Relaxed structures from a DFT study of the fcc Rh(111) / 4 atomic planes of rock-salt TaN(001) / fcc Rh(111) junction

They can include metastable forms and reference structures, such as a clean host or a free molecule. Learned potentials proposed many of the starting structures, and made any amorphous part.

One of the parted halves (N40Rh75Ta40), relaxed in r2SCAN with the first 30 atoms held:
155
Lattice="9.7371 0 0 0.2485 9.7323 0 0 0 43" pbc="T T F"
Rh 8.21 0.409 6.5
Rh 1.086 1.058 6.5
Rh 3.699 1.707 6.5
Rh 6.312 2.356 6.5
Rh 8.925 3.005 6.5
Rh 1.801 3.653 6.5
Rh 4.414 4.302 6.5
Rh 7.027 4.951 6.5
Rh 9.64 5.6 6.5
Rh 2.516 6.249 6.5
Rh 5.13 6.898 6.5
Rh 7.743 7.546 6.5
Rh 0.619 8.195 6.5
Rh 3.232 8.844 6.5
Rh 5.845 9.493 6.5
Rh 4.098 0.198 8.688
Rh 6.711 0.846 8.688
Rh 9.324 1.495 8.688
Rh 2.2 2.144 8.688
Rh 4.813 2.793 8.688
Rh 7.426 3.442 8.688
Rh 0.302 4.091 8.688
Rh 2.915 4.739 8.688
Rh 5.528 5.388 8.688
Rh 8.142 6.037 8.688
Rh 1.018 6.686 8.688
Rh 3.631 7.335 8.688
Rh 6.244 7.984 8.688
Rh 8.857 8.632 8.688
Rh 1.733 9.281 8.688
Rh 5.201 1.277 10.835
Rh 7.832 1.937 10.825
Rh 5.919 3.875 10.84
Rh 8.551 4.535 10.824
Rh 4.022 5.82 10.846
Rh 6.64 6.474 10.837
Rh 9.266 7.131 10.828
Rh 4.735 8.413 10.837
Rh 7.361 9.073 10.831
Rh 9.98 9.722 10.842
Rh 2.598 0.631 10.87
Rh 0.712 2.585 10.856
Rh 3.311 3.228 10.854
Rh 1.429 5.178 10.874
Rh 2.139 7.766 10.883
Rh 8.224 0.435 13.011
Rh 6.324 2.34 12.986
Rh 8.935 3.03 13.01
Rh 7.048 4.951 12.991
Rh 9.657 5.626 13.019
Rh 5.131 6.894 13.028
Rh 7.764 7.562 12.997
Rh 0.639 8.22 13.037
Rh 5.843 9.478 13.002
Rh 1.108 1.089 13.054
Rh 3.721 1.714 13.056
Rh 1.83 3.679 13.075
Rh 4.43 4.31 13.05
Rh 2.544 6.261 13.107
Rh 3.254 8.851 13.078
Rh 6.695 0.813 15.207
Rh 7.419 3.409 15.244
Rh 5.577 5.391 15.248
Rh 6.265 7.964 15.204
Rh 4.086 0.215 15.349
Rh 9.311 1.521 15.295
Rh 2.203 2.229 15.33
Rh 4.854 2.802 15.272
Rh 0.242 4.116 15.252
Rh 8.17 6.048 15.259
Rh 0.961 6.73 15.295
Rh 8.905 8.657 15.28
Rh 1.706 9.362 15.301
Rh 2.9 4.811 15.442
Rh 3.582 7.376 15.422
Ta 7.856 4.564 17.425
Ta 9.688 0.484 17.494
Ta 6.825 1.722 17.457
Ta 3.85 2.487 17.473
Ta 0.982 3.442 17.468
Ta 4.93 5.477 17.517
Ta 2.08 6.388 17.525
Ta 8.926 7.361 17.473
Ta 6.017 8.504 17.481
Ta 3.094 9.315 17.496
N 7.926 9.393 18.048
N 4.85 0.675 18.12
N 1.898 1.502 18.107
N 8.802 2.618 18.093
N 5.872 3.62 18.136
N 2.97 4.381 18.126
N 9.797 5.391 18.093
N 6.909 6.493 18.107
N 4.072 7.438 18.107
N 1.17 8.333 18.063
N 9.667 0.535 19.886
N 6.842 1.64 19.896
N 2.023 6.382 19.868
N 8.912 7.476 19.877
Ta 4.951 0.676 20.229
Ta 1.811 1.511 20.239
N 3.842 2.52 20.217
Ta 8.769 2.494 20.21
N 1.005 3.522 20.247
Ta 5.821 3.498 20.226
Ta 3.039 4.527 20.236
N 7.851 4.498 20.247
N 5.012 5.51 20.198
Ta 9.818 5.519 20.212
Ta 7.03 6.505 20.224
Ta 3.914 7.369 20.23
Ta 1.115 8.326 20.174
N 5.969 8.395 20.214
N 3.132 9.369 20.172
Ta 7.977 9.418 20.166
Ta 0.039 0.7 22.21
Ta 6.736 1.483 22.203
Ta 2.115 6.541 22.193
Ta 8.816 7.319 22.204
N 4.664 0.6 22.425
N 2.106 1.593 22.417
N 8.609 2.527 22.425
N 6.072 3.525 22.419
N 2.783 4.5 22.419
N 0.247 5.495 22.426
N 6.748 6.436 22.409
N 4.188 7.425 22.416
N 0.942 8.361 22.422
N 8.152 9.39 22.417
Ta 3.998 2.661 22.48
Ta 0.931 3.422 22.515
Ta 7.922 4.605 22.509
Ta 4.855 5.359 22.452
Ta 6.088 8.497 22.487
Ta 3.01 9.262 22.472
Ta 4.066 7.472 24.449
Ta 1.302 8.504 24.417
Ta 7.803 9.251 24.42
Ta 4.793 0.549 24.461
Ta 1.973 1.683 24.463
Ta 8.92 2.601 24.457
Ta 5.854 3.546 24.451
Ta 2.991 4.462 24.453
Ta 9.672 5.425 24.454
Ta 6.881 6.346 24.455
N 2.047 6.495 24.533
N 9.708 0.609 24.591
N 6.81 1.529 24.554
N 8.884 7.413 24.592
N 4.886 5.471 24.845
N 3.966 2.546 24.866
N 1.056 3.63 24.912
N 7.795 4.396 24.901
N 5.97 8.327 24.881
N 3.135 9.427 24.868

One of the parted halves (Rh75), relaxed in r2SCAN with the first 30 atoms held:
75
Lattice="9.7371 0 0 0.2485 9.7323 0 0 0 43" pbc="T T F"
Rh 5.4 0.524 33.8
Rh 8.013 1.172 33.8
Rh 0.889 1.821 33.8
Rh 3.503 2.47 33.8
Rh 6.116 3.119 33.8
Rh 8.729 3.768 33.8
Rh 1.605 4.417 33.8
Rh 4.218 5.065 33.8
Rh 6.831 5.714 33.8
Rh 9.444 6.363 33.8
Rh 2.32 7.012 33.8
Rh 4.933 7.661 33.8
Rh 7.547 8.309 33.8
Rh 0.423 8.958 33.8
Rh 3.036 9.607 33.8
Rh 6.899 0.086 35.989
Rh 9.512 0.735 35.989
Rh 2.388 1.384 35.989
Rh 5.001 2.033 35.989
Rh 7.615 2.682 35.989
Rh 0.491 3.331 35.989
Rh 3.104 3.979 35.989
Rh 5.717 4.628 35.989
Rh 8.33 5.277 35.989
Rh 1.206 5.926 35.989
Rh 3.819 6.575 35.989
Rh 6.432 7.223 35.989
Rh 9.045 7.872 35.989
Rh 1.921 8.521 35.989
Rh 4.535 9.17 35.989
Rh 5.416 0.538 27.297
Rh 8.028 1.186 27.296
Rh 0.904 1.835 27.296
Rh 3.518 2.484 27.296
Rh 6.131 3.132 27.297
Rh 8.742 3.782 27.297
Rh 1.619 4.431 27.296
Rh 4.232 5.081 27.296
Rh 6.847 5.728 27.297
Rh 9.46 6.377 27.298
Rh 2.335 7.025 27.296
Rh 4.947 7.675 27.297
Rh 7.562 8.324 27.297
Rh 0.437 8.971 27.296
Rh 3.05 9.621 27.297
Rh 6.911 0.101 29.441
Rh 9.526 0.749 29.44
Rh 2.402 1.398 29.44
Rh 5.015 2.047 29.44
Rh 7.628 2.695 29.44
Rh 0.503 3.345 29.441
Rh 3.117 3.994 29.441
Rh 5.73 4.642 29.441
Rh 8.343 5.291 29.439
Rh 1.219 5.94 29.441
Rh 3.833 6.589 29.439
Rh 6.445 7.238 29.44
Rh 9.06 7.885 29.441
Rh 1.935 8.535 29.441
Rh 4.548 9.184 29.44
Rh 1.288 0.312 31.624
Rh 3.901 0.961 31.624
Rh 6.514 1.609 31.623
Rh 9.127 2.258 31.624
Rh 2.003 2.908 31.623
Rh 4.616 3.556 31.623
Rh 7.23 4.205 31.624
Rh 9.842 4.854 31.623
Rh 2.719 5.502 31.623
Rh 5.331 6.151 31.624
Rh 7.945 6.8 31.624
Rh 0.821 7.449 31.623
Rh 3.434 8.097 31.624
Rh 6.047 8.747 31.623
Rh 8.66 9.395 31.624

One of the parted halves (Rh75, net moment 14.1 μB), relaxed in r2SCAN with the first 30 atoms held:
75
Lattice="9.7371 0 0 0.2485 9.7323 0 0 0 43" pbc="T T F"
Rh 5.4 0.524 33.8
Rh 8.013 1.172 33.8
Rh 0.889 1.821 33.8
Rh 3.503 2.47 33.8
Rh 6.116 3.119 33.8
Rh 8.729 3.768 33.8
Rh 1.605 4.417 33.8
Rh 4.218 5.065 33.8
Rh 6.831 5.714 33.8
Rh 9.444 6.363 33.8
Rh 2.32 7.012 33.8
Rh 4.933 7.661 33.8
Rh 7.547 8.309 33.8
Rh 0.423 8.958 33.8
Rh 3.036 9.607 33.8
Rh 6.899 0.086 35.989
Rh 9.512 0.735 35.989
Rh 2.388 1.384 35.989
Rh 5.001 2.033 35.989
Rh 7.615 2.682 35.989
Rh 0.491 3.331 35.989
Rh 3.104 3.979 35.989
Rh 5.717 4.628 35.989
Rh 8.33 5.277 35.989
Rh 1.206 5.926 35.989
Rh 3.819 6.575 35.989
Rh 6.432 7.223 35.989
Rh 9.045 7.872 35.989
Rh 1.921 8.521 35.989
Rh 4.535 9.17 35.989
Rh 5.414 0.538 27.293
Rh 8.027 1.186 27.293
Rh 0.904 1.835 27.293
Rh 3.517 2.484 27.293
Rh 6.13 3.133 27.293
Rh 8.743 3.782 27.294
Rh 1.619 4.43 27.293
Rh 4.232 5.08 27.293
Rh 6.845 5.728 27.293
Rh 9.458 6.377 27.293
Rh 2.334 7.025 27.293
Rh 4.947 7.674 27.293
Rh 7.561 8.323 27.293
Rh 0.436 8.972 27.293
Rh 3.05 9.621 27.293
Rh 6.912 0.099 29.44
Rh 9.526 0.748 29.44
Rh 2.401 1.397 29.44
Rh 5.014 2.045 29.44
Rh 7.628 2.694 29.44
Rh 0.503 3.343 29.44
Rh 3.117 3.992 29.44
Rh 5.73 4.641 29.44
Rh 8.343 5.29 29.44
Rh 1.219 5.938 29.44
Rh 3.832 6.587 29.44
Rh 6.445 7.236 29.44
Rh 9.058 7.885 29.44
Rh 1.934 8.534 29.44
Rh 4.547 9.182 29.44
Rh 1.288 0.311 31.623
Rh 3.901 0.96 31.622
Rh 6.514 1.609 31.622
Rh 9.127 2.257 31.622
Rh 2.003 2.906 31.622
Rh 4.616 3.555 31.622
Rh 7.229 4.204 31.623
Rh 9.843 4.853 31.622
Rh 2.719 5.502 31.622
Rh 5.332 6.15 31.622
Rh 7.945 6.799 31.623
Rh 0.821 7.448 31.622
Rh 3.434 8.097 31.623
Rh 6.047 8.745 31.622
Rh 8.66 9.394 31.622
